Relaxed structures from a DFT study of the Σ19 (331)[1-10] symmetric tilt grain boundary in CsCl-type NiAl

They can include metastable forms and reference structures, such as a clean host or a free molecule. Learned potentials proposed many of the starting structures, and made any amorphous part.

One form of the boundary (36 Al and 36 Ni atoms), relaxed in r2SCAN:
72
Lattice="4.05 0 0 2.025 8.8267 0 0 0 24.4192" pbc="T T T"
Ni 5.062 7.85 0.166
Al 3.037 6.455 0.433
Ni 5.062 5.193 0.796
Al 3.037 3.733 1.123
Ni 1.012 2.174 1.653
Al 3.037 0.794 1.831
Ni 3.037 8.205 2
Ni 3.037 5.7 2.782
Al 1.012 4.298 2.957
Al 5.062 7.161 3.054
Ni 3.037 2.717 3.238
Al 1.012 0.756 3.877
Ni 1.012 2.936 4.771
Al 3.037 4.382 4.925
Ni 5.062 5.66 5.101
Al 3.037 7.089 5.333
Al 3.037 1.823 5.529
Ni 5.062 8.249 5.554
Ni 1.012 0.872 6.282
Al 1.012 3.703 6.902
Ni 3.037 5.228 7.187
Al 5.062 6.568 7.404
Ni 3.037 7.87 7.84
Al 3.037 0.508 7.934
Ni 1.012 1.856 8.547
Al 3.037 3.278 8.753
Ni 5.062 4.69 9.105
Al 3.037 6.079 9.473
Ni 5.062 7.478 9.716
Al 1.012 0.001 10.096
Ni 3.037 1.389 10.356
Al 1.012 2.825 10.723
Ni 3.037 4.235 11.059
Al 5.062 5.614 11.446
Ni 3.037 7.004 11.786
Al 5.062 8.379 12.035
Ni 1.012 0.976 12.376
Al 3.037 2.372 12.642
Ni 1.012 3.633 13.005
Al 3.037 5.094 13.332
Ni 5.062 6.652 13.862
Al 3.037 8.033 14.041
Ni 3.037 0.621 14.209
Ni 3.037 3.126 14.992
Al 5.062 4.529 15.167
Al 1.012 1.666 15.263
Ni 3.037 6.11 15.448
Al 5.062 8.071 16.087
Ni 5.062 5.89 16.981
Al 3.037 4.445 17.135
Ni 1.012 3.167 17.31
Al 3.037 1.738 17.542
Al 3.037 7.004 17.738
Ni 1.012 0.577 17.763
Ni 5.062 7.955 18.492
Al 5.062 5.124 19.112
Ni 3.037 3.598 19.396
Al 1.012 2.259 19.613
Ni 3.037 0.957 20.05
Al 3.037 8.319 20.143
Ni 5.062 6.97 20.757
Al 3.037 5.549 20.962
Ni 1.012 4.137 21.315
Al 3.037 2.748 21.683
Ni 1.012 1.349 21.926
Al 5.062 8.826 22.305
Ni 3.037 7.437 22.565
Al 5.062 6.002 22.933
Ni 3.037 4.591 23.269
Al 1.012 3.212 23.656
Ni 3.037 1.822 23.996
Al 1.012 0.447 24.245

One form of the boundary (36 Al and 36 Ni atoms), relaxed in r2SCAN:
72
Lattice="4.05 0 0 2.025 8.8267 0 0 0 24.2963" pbc="T T T"
Ni 5.952 8.403 0.209
Al 3.926 7.042 0.495
Ni 1.899 5.671 0.824
Al 3.929 4.264 1.142
Ni 1.909 2.886 1.487
Al 3.929 1.468 1.789
Ni 1.9 0.034 2.166
Al 1.901 7.482 2.541
Ni 3.922 6.147 2.775
Al 1.898 4.766 3.085
Ni 3.938 3.305 3.435
Al 1.901 1.884 3.766
Ni 3.918 0.515 4.011
Al 3.95 7.999 4.548
Al 3.902 5.165 4.988
Ni 1.894 3.737 5.166
Ni 1.877 6.579 5.154
Ni 2.036 1.447 6.203
Al 4.052 0.031 6.256
Al 4.045 2.976 6.491
Ni 2.327 4.824 7.15
Al 4.295 6.11 7.38
Ni 2.202 7.308 7.975
Al 4.158 8.742 8.109
Ni 4.156 1.289 8.328
Al 2.129 2.719 8.519
Ni 4.18 4.064 8.914
Al 2.156 5.436 9.435
Ni 4.182 6.904 9.736
Al 2.149 8.329 10.101
Ni 2.15 0.911 10.338
Al 4.168 2.265 10.626
Ni 2.137 3.598 10.981
Al 4.172 5.005 11.317
Ni 2.15 6.426 11.65
Al 4.174 7.838 12.016
Ni 0.122 0.423 12.357
Al 2.149 1.784 12.643
Ni 4.176 3.156 12.972
Al 2.146 4.562 13.29
Ni 4.166 5.941 13.635
Al 2.146 7.359 13.937
Ni 4.175 8.793 14.314
Al 4.174 1.344 14.689
Ni 2.153 2.68 14.923
Al 4.177 4.06 15.233
Ni 2.137 5.522 15.583
Al 4.174 6.943 15.914
Ni 2.157 8.312 16.159
Al 2.124 0.827 16.697
Al 2.173 3.662 17.136
Ni 4.198 2.248 17.302
Ni 4.181 5.09 17.315
Ni 4.039 7.379 18.352
Al 2.023 8.795 18.404
Al 2.03 5.851 18.639
Ni 3.748 4.003 19.298
Al 1.78 2.716 19.529
Ni 3.873 1.519 20.123
Al 1.917 0.085 20.258
Ni 1.919 7.538 20.477
Al 3.946 6.108 20.667
Ni 1.895 4.762 21.062
Al 3.919 3.391 21.583
Ni 1.893 1.923 21.884
Al 3.926 0.498 22.249
Ni 3.925 7.916 22.486
Al 1.907 6.562 22.775
Ni 3.938 5.229 23.129
Al 1.903 3.821 23.465
Ni 3.925 2.401 23.798
Al 1.901 0.989 24.164

One form of the boundary (74 Al and 74 Ni atoms), relaxed in r2SCAN:
148
Lattice="8.0999 0 0 -2.025 8.8267 0 0 0 24.9574" pbc="T T T"
Al 0.842 5.081 0.046
Al 4.917 5.183 0.18
Ni 2.876 3.815 0.352
Ni 6.916 3.753 0.438
Al 4.845 2.34 0.933
Ni 2.92 0.791 0.984
Al 0.969 2.292 0.965
Ni 6.893 0.881 1.15
Al 2.901 8.216 1.266
Ni 0.755 6.956 1.527
Al -1.251 8.297 1.481
Al 2.956 5.605 2.188
Al -1.179 5.685 2.19
Ni 0.856 4.421 2.359
Ni 2.972 2.872 2.519
Ni 5.019 4.384 2.454
Al 7.019 2.805 2.611
Ni 4.888 7.238 2.786
Al 2.541 0.687 3.319
Ni 0.048 0.768 3.397
Ni 1.992 7.613 3.374
Al 5.767 0.426 3.459
Ni -0.723 7.395 3.898
Al 4.852 2.795 4.15
Al 1.17 2.855 4.115
Ni -0.931 4.331 4.386
Ni 3.093 4.42 4.41
Al 1.048 5.69 4.598
Al 5.232 5.651 4.614
Ni 3.314 6.993 5.18
Al 5.382 8.262 5.309
Al 1.119 8.234 5.512
Ni 1.207 0.908 5.661
Ni 5.131 0.886 5.706
Al 7.201 2.273 5.832
Al 3.118 2.365 6.057
Ni 5.231 3.743 6.324
Ni 1.092 3.787 6.336
Al -0.89 5.188 6.644
Al 3.172 5.107 6.704
Ni 5.165 6.511 7.041
Ni 1.178 6.451 7.116
Al -0.876 7.894 7.341
Al 3.18 7.908 7.373
Ni 3.15 0.473 7.646
Ni 7.239 0.476 7.565
Al 5.203 1.858 7.95
Al 1.134 1.872 7.974
Ni 7.206 3.249 8.264
Ni 3.193 3.259 8.346
Al 5.203 4.657 8.646
Al 1.136 4.616 8.69
Ni -0.904 6.061 8.955
Ni 3.175 6.058 8.984
Al 1.143 7.431 9.35
Al 5.208 7.466 9.326
Ni 3.184 8.822 9.599
Ni -0.858 8.823 9.666
Al 3.169 1.377 9.945
Al 7.237 1.378 9.915
Ni 5.211 2.78 10.236
Ni 1.13 2.769 10.349
Al -0.871 4.199 10.587
Al 3.178 4.2 10.58
Ni 1.157 5.56 11.003
Ni 5.21 5.618 10.959
Al -0.873 6.958 11.334
Al 3.181 6.968 11.295
Ni 1.125 8.321 11.653
Ni 5.233 8.365 11.676
Al 5.214 0.934 11.825
Al 1.158 0.947 11.967
Ni 7.202 2.334 12.19
Ni 3.233 2.388 12.167
Al 5.233 3.745 12.525
Al 1.158 3.644 12.658
Ni 3.199 5.012 12.831
Ni -0.841 5.074 12.917
Al 1.23 6.487 13.412
Al 5.106 6.535 13.444
Ni 3.155 8.036 13.462
Ni -0.818 7.945 13.629
Al 3.174 0.611 13.745
Al 7.326 0.53 13.96
Ni 5.32 1.871 14.006
Al 7.254 3.141 14.669
Al 3.119 3.222 14.667
Ni 5.219 4.405 14.838
Ni 1.056 4.442 14.933
Ni 3.103 5.955 14.998
Al -0.944 6.022 15.09
Ni 1.187 1.588 15.265
Al 3.534 8.14 15.798
Ni 4.083 1.214 15.852
Ni 6.026 8.059 15.876
Al 0.308 8.401 15.937
Ni 6.798 1.431 16.377
Al 1.223 6.032 16.628
Al 4.905 5.971 16.594
Ni 2.982 4.406 16.888
Ni 7.006 4.496 16.865
Al 5.027 3.137 17.077
Al 0.843 3.175 17.093
Ni 2.761 1.833 17.658
Al 0.693 0.565 17.787
Al 4.956 0.593 17.99
Ni 4.868 7.919 18.14
Ni 0.944 7.941 18.185
Al -1.126 6.554 18.31
Al 2.957 6.462 18.535
Ni 4.983 5.039 18.815
Ni 0.844 5.084 18.803
Al 6.965 3.639 19.122
Al 2.903 3.72 19.183
Ni 0.91 2.315 19.519
Ni 4.897 2.376 19.595
Al 6.951 0.933 19.82
Al 2.895 0.919 19.852
Ni -1.164 8.35 20.043
Ni 2.925 8.353 20.124
Al 0.872 6.969 20.428
Al 4.941 6.954 20.453
Ni -1.131 5.578 20.742
Ni 2.882 5.568 20.825
Al 0.872 4.17 21.125
Al 4.939 4.21 21.169
Ni 6.979 2.766 21.434
Ni 2.9 2.769 21.463
Al 0.867 1.361 21.805
Al 4.932 1.396 21.828
Ni 2.891 0.005 22.078
Ni 6.933 0.003 22.144
Al -1.162 7.449 22.394
Al 2.906 7.45 22.424
Ni 0.864 6.046 22.715
Ni 4.945 6.058 22.828
Al 2.897 4.627 23.059
Al 6.946 4.628 23.066
Ni 0.865 3.209 23.438
Ni 4.918 3.267 23.481
Al 2.894 1.858 23.773
Al 6.948 1.869 23.813
Ni 4.95 0.506 24.132
Ni 0.842 0.462 24.155
Al 0.861 7.892 24.304
Al 4.917 7.88 24.446
Ni 2.842 6.439 24.646
Ni -1.127 6.493 24.669

One form of the boundary (38 Al and 38 Ni atoms), relaxed in r2SCAN:
76
Lattice="4.05 0 0 2.025 8.8267 0 0 0 25.6569" pbc="T T T"
Al 4.969 5.34 0.1
Ni 2.94 3.985 0.4
Al 0.916 2.566 0.663
Ni 2.939 1.145 1.021
Al 2.938 8.53 1.306
Ni 4.96 7.17 1.806
Al 2.952 5.802 2.162
Ni 4.984 4.366 2.402
Al 2.951 2.976 2.633
Ni 0.884 1.546 2.816
Al 2.868 0.352 3.405
Ni 2.828 7.848 3.577
Al 5.034 6.114 4.182
Ni 2.996 4.615 4.382
Al 0.988 3.174 4.516
Ni 1.117 0.815 5.502
Ni 3.128 6.779 5.6
Al 5.171 8.196 5.814
Al 3.118 2.125 6.225
Ni 1.121 3.405 6.801
Al 3.14 4.831 6.893
Ni 5.151 6.274 7.31
Al 3.139 7.743 7.693
Ni 3.142 0.287 8.058
Al 1.113 1.603 8.275
Ni 3.138 3.007 8.6
Al 1.111 4.434 8.951
Ni 3.133 5.815 9.223
Al 5.162 7.211 9.611
Ni 3.14 8.633 9.96
Al 3.137 1.198 10.311
Ni 1.111 2.59 10.583
Al 3.138 3.967 10.906
Ni 5.169 5.336 11.232
Al 3.138 6.736 11.559
Ni 5.159 8.141 11.906
Al 1.108 0.743 12.253
Ni 3.127 2.155 12.597
Al 1.106 3.487 12.929
Ni 3.135 4.842 13.228
Al 5.159 6.261 13.491
Ni 3.136 7.682 13.849
Al 3.137 0.297 14.134
Ni 1.115 1.656 14.635
Al 3.123 3.025 14.99
Ni 1.091 4.461 15.23
Al 3.124 5.851 15.461
Ni 5.191 7.281 15.644
Al 3.206 8.474 16.233
Ni 3.247 0.979 16.406
Al 1.041 2.713 17.01
Ni 3.079 4.212 17.211
Al 5.086 5.652 17.344
Ni 4.958 8.012 18.331
Ni 2.947 2.048 18.428
Al 0.904 0.631 18.643
Al 2.957 6.702 19.053
Ni 4.954 5.422 19.63
Al 2.935 3.995 19.721
Ni 0.924 2.553 20.138
Al 2.936 1.084 20.521
Ni 2.933 8.54 20.887
Al 4.962 7.224 21.103
Ni 2.937 5.819 21.428
Al 4.964 4.393 21.78
Ni 2.942 3.012 22.051
Al 0.913 1.616 22.439
Ni 2.935 0.194 22.788
Al 2.938 7.628 23.139
Ni 4.964 6.237 23.412
Al 2.937 4.859 23.734
Ni 0.906 3.491 24.061
Al 2.937 2.09 24.388
Ni 0.916 0.686 24.734
Al 4.967 8.084 25.082
Ni 2.948 6.672 25.426

The cleaved cell (74 Al and 74 Ni atoms), relaxed in r2SCAN:
148
Lattice="8.0999 0 0 -2.025 8.8267 0 0 0 37.9574" pbc="T T F"
Al 7.25 3.364 6.864
Ni 5.274 4.803 7.238
Ni 1.12 4.8 7.253
Al -0.848 6.133 7.282
Al 3.193 6.083 7.308
Ni 1.18 7.435 7.816
Ni 5.218 7.427 7.806
Al 1.167 0.008 7.929
Al 5.227 0.01 7.907
Ni 7.242 1.371 8.341
Ni 3.196 1.281 8.449
Al 5.174 2.765 8.536
Al 1.216 2.762 8.559
Ni 3.2 4.158 8.931
Ni -0.855 4.196 9.1
Al 1.175 5.59 9.398
Al 5.221 5.596 9.384
Ni -0.856 6.976 9.709
Ni 3.204 6.994 9.672
Al 1.168 8.356 10.017
Al 5.231 8.382 9.986
Ni 1.176 0.946 10.314
Ni 5.226 0.944 10.27
Al 3.201 2.341 10.613
Al 7.255 2.321 10.613
Ni 5.235 3.713 10.941
Ni 1.175 3.706 10.973
Al 3.204 5.101 11.271
Al -0.845 5.126 11.352
Ni 5.226 6.539 11.633
Ni 1.184 6.517 11.656
Al 3.206 7.921 11.941
Al -0.845 7.916 11.987
Ni 3.206 0.487 12.273
Ni 7.261 0.488 12.263
Al 1.184 1.866 12.636
Al 5.23 1.863 12.578
Ni 3.223 3.262 12.924
Ni 7.243 3.244 12.951
Al 1.177 4.644 13.296
Al 5.233 4.675 13.266
Ni -0.852 6.059 13.648
Ni 3.207 6.063 13.556
Al 1.179 7.432 13.952
Al 5.234 7.453 13.951
Ni 3.207 8.823 14.209
Ni -0.834 8.81 14.317
Al 3.197 1.387 14.567
Al 7.264 1.377 14.574
Ni 5.231 2.795 14.859
Ni 1.161 2.781 14.983
Al -0.842 4.199 15.241
Al 3.205 4.218 15.182
Ni 1.173 5.571 15.632
Ni 5.249 5.619 15.611
Al 3.208 6.966 15.887
Al -0.845 6.963 15.985
Ni 1.152 8.332 16.264
Ni 5.255 8.364 16.302
Al 5.237 0.943 16.449
Al 1.183 0.958 16.605
Ni 7.226 2.339 16.834
Ni 3.253 2.399 16.782
Al 5.249 3.744 17.161
Al 1.183 3.658 17.294
Ni 3.223 5.036 17.437
Ni -0.825 5.079 17.565
Al 1.251 6.496 18.045
Al 5.13 6.539 18.078
Ni 3.186 8.024 18.057
Ni -0.79 7.958 18.265
Al 3.207 0.614 18.375
Al 7.351 0.533 18.592
Ni 5.346 1.866 18.641
Al 7.272 3.141 19.307
Al 3.134 3.245 19.285
Ni 5.238 4.412 19.472
Ni 1.065 4.451 19.568
Ni 3.116 5.963 19.621
Al -0.926 6.04 19.732
Ni 1.211 1.603 19.894
Al 3.536 8.167 20.397
Ni 4.087 1.252 20.484
Ni 6.04 8.072 20.516
Al 0.33 8.427 20.59
Ni 6.802 1.44 21.03
Al 4.901 5.988 21.217
Al 1.243 6.053 21.254
Ni 2.985 4.419 21.526
Ni 7.01 4.5 21.488
Al 5.027 3.145 21.712
Al 0.851 3.182 21.725
Ni 2.763 1.833 22.307
Al 0.699 0.563 22.439
Al 4.933 0.575 22.625
Ni 4.858 7.922 22.774
Al -1.134 6.554 22.939
Ni 0.923 7.924 22.856
Al 2.951 6.457 23.188
Ni 4.977 5.048 23.432
Ni 0.84 5.099 23.421
Al 6.961 3.648 23.731
Al 2.891 3.735 23.823
Ni 0.906 2.33 24.154
Ni 4.88 2.385 24.207
Al 6.941 0.933 24.442
Al 2.885 0.921 24.5
Ni -1.169 8.33 24.705
Ni 2.922 8.333 24.784
Al 4.934 6.943 25.088
Al 0.869 6.951 25.104
Ni -1.144 5.576 25.353
Ni 2.889 5.575 25.501
Al 0.868 4.198 25.754
Al 4.929 4.222 25.789
Ni 6.966 2.803 26.022
Ni 2.894 2.808 26.123
Al 0.857 1.374 26.407
Al 4.923 1.388 26.423
Ni 0.857 8.819 26.736
Ni 4.904 8.788 26.761
Al -1.17 7.401 27.062
Al 2.888 7.415 27.119
Ni 0.857 6.014 27.427
Ni 4.909 6.041 27.488
Al 6.935 4.645 27.704
Al 2.881 4.651 27.778
Ni 0.864 3.266 28.048
Ni 4.896 3.259 28.054
Al 6.933 1.867 28.32
Al 2.873 1.842 28.383
Ni 0.813 0.441 28.651
Ni 4.931 0.475 28.678
Al 0.85 7.915 28.975
Al 4.897 7.84 29.168
Ni -1.159 6.441 29.375
Ni 2.858 6.447 29.431
Al 4.902 5.097 29.815
Ni 6.922 3.661 29.898
Al 0.848 5.09 29.858
Ni 2.88 3.645 29.95
Al 0.85 2.331 30.432
Ni 6.926 0.994 30.507
Al 4.904 2.348 30.453
Ni 2.879 0.959 30.568
Al -1.177 8.418 30.972
Al 2.879 8.42 30.986
Ni 0.85 7.175 31.093
